Relaxed structures from a DFT study of Si on C's site next to interstitial F in SiC (P63mc); 4H polytype

They can include metastable forms, forms that only their symmetry keeps from distorting, and reference structures, such as a clean host or a free molecule. Many lattices were held, and may come from another functional. Learned potentials proposed many of the starting structures, and made any amorphous part.

A supercell with the defect (47 C, 1 F and 49 Si atoms, charge +1), relaxed in r2SCAN:
97
Lattice="9.2337 5.3311 0 -9.2337 5.3311 0 0 5.3311 10.0772" pbc="T T T"
Si -6.146 5.326 0.001
Si 3.067 5.326 0.001
Si -1.539 7.993 0.004
F -1.537 3.282 0.849
C 1.614 2.666 1.864
C 6.105 5.237 1.884
C -6.145 5.311 1.889
C 3.066 5.311 1.89
C -3.093 5.357 1.902
C 0.013 5.357 1.901
C -4.616 7.972 1.881
C -1.54 7.988 1.896
C 1.537 7.973 1.881
C 4.541 7.996 1.866
C 0.049 10.57 1.884
Si -1.54 2.618 2.35
Si -4.609 4.433 2.535
Si 1.532 4.434 2.535
Si 4.579 4.384 2.513
Si -6.117 7.087 2.505
Si -3.091 7.126 2.519
Si 0.013 7.126 2.519
Si 3.038 7.087 2.506
Si 1.576 9.716 2.514
Si -1.539 9.757 2.527
Si 0.295 1.599 2.6
Si 5.863 6.928 2.6
Si -1.539 4.734 2.768
C 1.532 4.443 4.428
C -6.162 7.103 4.396
C -3.085 7.122 4.424
C 0.008 7.123 4.424
C 3.085 7.102 4.397
C -4.625 9.77 4.406
C -1.538 9.78 4.423
C 1.548 9.77 4.406
C 4.625 9.774 4.429
C 6.121 7.102 4.473
C 0.037 12.433 4.474
C -1.538 4.55 4.608
Si 3.078 5.333 5.036
Si -4.639 7.996 5.016
Si -1.539 8 5.039
Si 1.561 7.996 5.017
Si -3.087 10.66 5.042
Si 0.01 10.66 5.042
Si 3.077 10.665 5.036
Si -3.11 5.37 5.102
Si 0.033 5.37 5.103
Si -7.676 8.004 5.067
Si 4.599 8.004 5.066
Si 7.695 8.029 5.085
C -4.657 7.986 6.884
C 1.577 7.986 6.883
C 4.612 8.004 6.942
C -6.151 10.667 6.924
C -3.084 10.683 6.902
C 0.004 10.683 6.901
C 3.071 10.667 6.924
C 1.542 13.336 6.942
C 0.032 5.336 6.964
C -1.541 8 6.971
C 6.122 10.666 6.964
C -1.54 13.328 6.952
Si -1.541 6.159 7.524
Si -3.17 8.924 7.456
Si 0.089 8.925 7.456
Si 1.559 6.229 7.569
Si -6.166 8.897 7.557
Si 3.085 8.896 7.557
Si 6.146 8.883 7.574
Si -1.541 11.545 7.555
Si -4.622 11.56 7.558
Si 1.54 11.561 7.558
Si 4.593 11.56 7.569
Si 0.007 14.214 7.574
C -3.175 8.918 9.292
C 0.096 8.919 9.29
C -1.54 6.21 9.434
Si -1.539 8.039 9.357
C -6.167 8.89 9.447
C 3.087 8.89 9.446
C 1.552 6.222 9.458
C 6.159 8.887 9.459
C -1.54 11.542 9.45
C -4.616 11.555 9.452
C 1.535 11.556 9.453
C 4.602 11.553 9.457
C -0.005 14.218 9.46
Si -4.634 7.996 10.046
Si 1.555 7.996 10.044
Si 4.62 7.996 10.072
Si -9.216 10.663 10.074
Si -3.082 10.662 10.06
Si 0.003 10.662 10.06
Si 6.137 10.662 10.075
Si 1.536 13.327 10.073

A supercell with the defect (47 C, 1 F and 49 Si atoms, charge +1), relaxed in HSE06:
97
Lattice="9.2337 5.3311 0 -9.2337 5.3311 0 0 5.3311 10.0772" pbc="T T T"
Si -6.146 5.326 0.001
Si 3.067 5.326 0
Si -1.539 7.993 0.004
F -1.538 3.286 0.856
C 1.615 2.666 1.864
C 6.104 5.235 1.884
C -6.145 5.31 1.89
C 3.066 5.311 1.89
C -3.092 5.356 1.902
C 0.013 5.357 1.901
C -4.616 7.971 1.88
C -1.54 7.988 1.896
C 1.536 7.972 1.88
C 4.54 7.996 1.866
C 0.049 10.569 1.884
Si -1.541 2.614 2.357
Si -4.609 4.433 2.536
Si 1.532 4.434 2.535
Si 4.579 4.383 2.513
Si -6.116 7.086 2.504
Si -3.091 7.126 2.519
Si 0.013 7.126 2.519
Si 3.037 7.087 2.505
Si 1.576 9.715 2.513
Si -1.539 9.757 2.526
Si 0.299 1.596 2.602
Si 5.858 6.925 2.602
Si -1.539 4.735 2.77
C 1.532 4.443 4.429
C -6.162 7.103 4.395
C -3.085 7.122 4.423
C 0.009 7.123 4.423
C 3.086 7.102 4.396
C -4.624 9.771 4.405
C -1.538 9.781 4.422
C 1.547 9.771 4.405
C 4.625 9.774 4.429
C 6.122 7.103 4.472
C 0.036 12.434 4.474
C -1.538 4.551 4.61
Si 3.078 5.333 5.035
Si -4.639 7.996 5.015
Si -1.539 8 5.038
Si 1.561 7.996 5.016
Si -3.087 10.661 5.042
Si 0.01 10.661 5.042
Si 3.077 10.665 5.035
Si -3.111 5.371 5.103
Si 0.034 5.371 5.103
Si -7.676 8.004 5.067
Si 4.599 8.004 5.067
Si 7.695 8.031 5.086
C -4.657 7.986 6.883
C 1.577 7.986 6.883
C 4.612 8.004 6.942
C -6.151 10.668 6.924
C -3.084 10.683 6.902
C 0.004 10.683 6.901
C 3.071 10.668 6.924
C 1.542 13.336 6.943
C 0.032 5.337 6.965
C -1.54 8 6.967
C 6.122 10.667 6.964
C -1.54 13.328 6.953
Si -1.541 6.162 7.522
Si -3.168 8.923 7.454
Si 0.087 8.923 7.454
Si 1.56 6.23 7.569
Si -6.165 8.897 7.557
Si 3.085 8.896 7.556
Si 6.146 8.883 7.574
Si -1.54 11.545 7.555
Si -4.621 11.56 7.558
Si 1.54 11.56 7.558
Si 4.593 11.56 7.569
Si 0.007 14.215 7.574
C -3.173 8.917 9.292
C 0.094 8.918 9.29
C -1.54 6.211 9.434
Si -1.539 8.039 9.37
C -6.167 8.89 9.447
C 3.087 8.89 9.445
C 1.552 6.222 9.457
C 6.159 8.887 9.459
C -1.54 11.543 9.45
C -4.615 11.555 9.452
C 1.535 11.555 9.453
C 4.601 11.553 9.457
C -0.005 14.218 9.459
Si -4.634 7.995 10.045
Si 1.555 7.996 10.044
Si 4.62 7.996 10.071
Si -9.215 10.662 10.073
Si -3.081 10.661 10.06
Si 0.002 10.661 10.059
Si 6.137 10.662 10.073
Si 1.536 13.327 10.072

A supercell with the defect (47 C, 1 F and 49 Si atoms, charge +1), relaxed in PBEsol:
97
Lattice="9.2337 5.3311 0 -9.2337 5.3311 0 0 5.3311 10.0772" pbc="T T T"
Si -6.146 5.326 0.001
Si 3.067 5.326 0.001
Si -1.539 7.991 0.004
F -1.537 3.319 0.864
C 1.618 2.67 1.86
C 6.104 5.228 1.881
C -6.146 5.309 1.889
C 3.066 5.31 1.89
C -3.093 5.355 1.901
C 0.013 5.355 1.9
C -4.616 7.968 1.879
C -1.54 7.986 1.896
C 1.536 7.969 1.879
C 4.537 8 1.863
C 0.048 10.563 1.881
Si -1.541 2.607 2.371
Si -4.608 4.433 2.536
Si 1.531 4.434 2.535
Si 4.577 4.38 2.513
Si -6.116 7.084 2.503
Si -3.09 7.125 2.519
Si 0.012 7.125 2.52
Si 3.038 7.085 2.504
Si 1.577 9.712 2.513
Si -1.539 9.757 2.525
Si 0.31 1.59 2.598
Si 5.848 6.917 2.597
Si -1.539 4.742 2.775
C 1.532 4.444 4.428
C -6.164 7.103 4.393
C -3.085 7.123 4.423
C 0.009 7.124 4.423
C 3.088 7.103 4.394
C -4.624 9.772 4.404
C -1.538 9.78 4.421
C 1.547 9.772 4.404
C 4.625 9.775 4.429
C 6.125 7.106 4.469
C 0.033 12.437 4.471
C -1.538 4.554 4.617
Si 3.079 5.335 5.035
Si -4.64 7.997 5.013
Si -1.539 8 5.04
Si 1.562 7.997 5.014
Si -3.086 10.662 5.039
Si 0.009 10.661 5.04
Si 3.076 10.666 5.035
Si -3.114 5.373 5.105
Si 0.037 5.374 5.106
Si -7.676 8.006 5.066
Si 4.599 8.005 5.066
Si 7.696 8.034 5.081
C -4.659 7.984 6.882
C 1.579 7.984 6.881
C 4.613 8.003 6.942
C -6.15 10.668 6.923
C -3.083 10.685 6.9
C 0.003 10.685 6.9
C 3.07 10.667 6.923
C 1.541 13.335 6.942
C 0.034 5.336 6.969
C -1.541 8 6.972
C 6.119 10.666 6.968
C -1.54 13.327 6.951
Si -1.541 6.16 7.524
Si -3.17 8.923 7.451
Si 0.088 8.923 7.451
Si 1.561 6.23 7.571
Si -6.166 8.897 7.557
Si 3.085 8.897 7.556
Si 6.147 8.882 7.574
Si -1.541 11.544 7.556
Si -4.621 11.56 7.558
Si 1.539 11.56 7.558
Si 4.591 11.561 7.571
Si 0.006 14.213 7.574
C -3.177 8.918 9.293
C 0.098 8.919 9.291
C -1.54 6.21 9.44
Si -1.539 8.04 9.364
C -6.168 8.89 9.446
C 3.088 8.89 9.445
C 1.553 6.222 9.459
C 6.16 8.886 9.459
C -1.54 11.541 9.451
C -4.615 11.554 9.452
C 1.535 11.555 9.453
C 4.601 11.553 9.459
C -0.006 14.217 9.459
Si -4.634 7.997 10.046
Si 1.555 7.997 10.044
Si 4.621 7.996 10.071
Si -9.216 10.662 10.073
Si -3.082 10.66 10.061
Si 0.003 10.659 10.061
Si 6.137 10.661 10.073
Si 1.535 13.327 10.071

A supercell with the defect (47 C, 1 F and 49 Si atoms, charge +1), relaxed in RPBE:
97
Lattice="9.2337 5.3311 0 -9.2337 5.3311 0 0 5.3311 10.0772" pbc="T T T"
Si -6.146 5.326 0.001
Si 3.067 5.326 0
Si -1.539 7.991 0.004
F -1.537 3.29 0.865
C 1.616 2.67 1.86
C 6.106 5.23 1.88
C -6.145 5.309 1.889
C 3.066 5.31 1.889
C -3.093 5.355 1.9
C 0.013 5.356 1.899
C -4.616 7.969 1.879
C -1.54 7.987 1.896
C 1.536 7.97 1.879
C 4.54 8 1.862
C 0.047 10.565 1.88
Si -1.54 2.605 2.385
Si -4.608 4.433 2.536
Si 1.53 4.434 2.535
Si 4.577 4.382 2.512
Si -6.118 7.085 2.503
Si -3.09 7.125 2.519
Si 0.011 7.124 2.52
Si 3.039 7.086 2.504
Si 1.577 9.714 2.513
Si -1.539 9.757 2.526
Si 0.309 1.59 2.602
Si 5.85 6.918 2.601
Si -1.539 4.741 2.774
C 1.532 4.444 4.428
C -6.164 7.103 4.393
C -3.085 7.124 4.423
C 0.009 7.124 4.423
C 3.087 7.103 4.394
C -4.624 9.773 4.404
C -1.538 9.78 4.421
C 1.547 9.772 4.404
C 4.625 9.775 4.428
C 6.124 7.105 4.473
C 0.034 12.436 4.475
C -1.538 4.554 4.617
Si 3.079 5.335 5.035
Si -4.64 7.997 5.013
Si -1.539 8 5.04
Si 1.562 7.997 5.014
Si -3.086 10.661 5.04
Si 0.009 10.661 5.04
Si 3.076 10.666 5.034
Si -3.114 5.373 5.104
Si 0.037 5.374 5.105
Si -7.675 8.006 5.067
Si 4.598 8.005 5.067
Si 7.696 8.034 5.084
C -4.659 7.984 6.881
C 1.579 7.985 6.881
C 4.612 8.004 6.943
C -6.15 10.668 6.923
C -3.083 10.685 6.901
C 0.003 10.686 6.901
C 3.07 10.668 6.923
C 1.542 13.336 6.943
C 0.035 5.336 6.967
C -1.541 8 6.972
C 6.119 10.666 6.967
C -1.54 13.328 6.953
Si -1.541 6.157 7.523
Si -3.17 8.924 7.451
Si 0.089 8.924 7.451
Si 1.562 6.23 7.571
Si -6.166 8.898 7.558
Si 3.085 8.897 7.557
Si 6.146 8.882 7.574
Si -1.541 11.545 7.556
Si -4.621 11.56 7.558
Si 1.539 11.56 7.558
Si 4.591 11.561 7.57
Si 0.006 14.214 7.575
C -3.178 8.919 9.292
C 0.099 8.92 9.29
C -1.54 6.207 9.436
Si -1.539 8.038 9.353
C -6.168 8.89 9.446
C 3.088 8.89 9.445
C 1.552 6.222 9.458
C 6.16 8.886 9.459
C -1.54 11.542 9.451
C -4.616 11.555 9.452
C 1.535 11.556 9.452
C 4.601 11.553 9.458
C -0.006 14.217 9.459
Si -4.634 7.997 10.045
Si 1.555 7.997 10.043
Si 4.62 7.996 10.071
Si -9.216 10.662 10.072
Si -3.082 10.66 10.06
Si 0.003 10.66 10.06
Si 6.138 10.662 10.072
Si 1.535 13.327 10.071
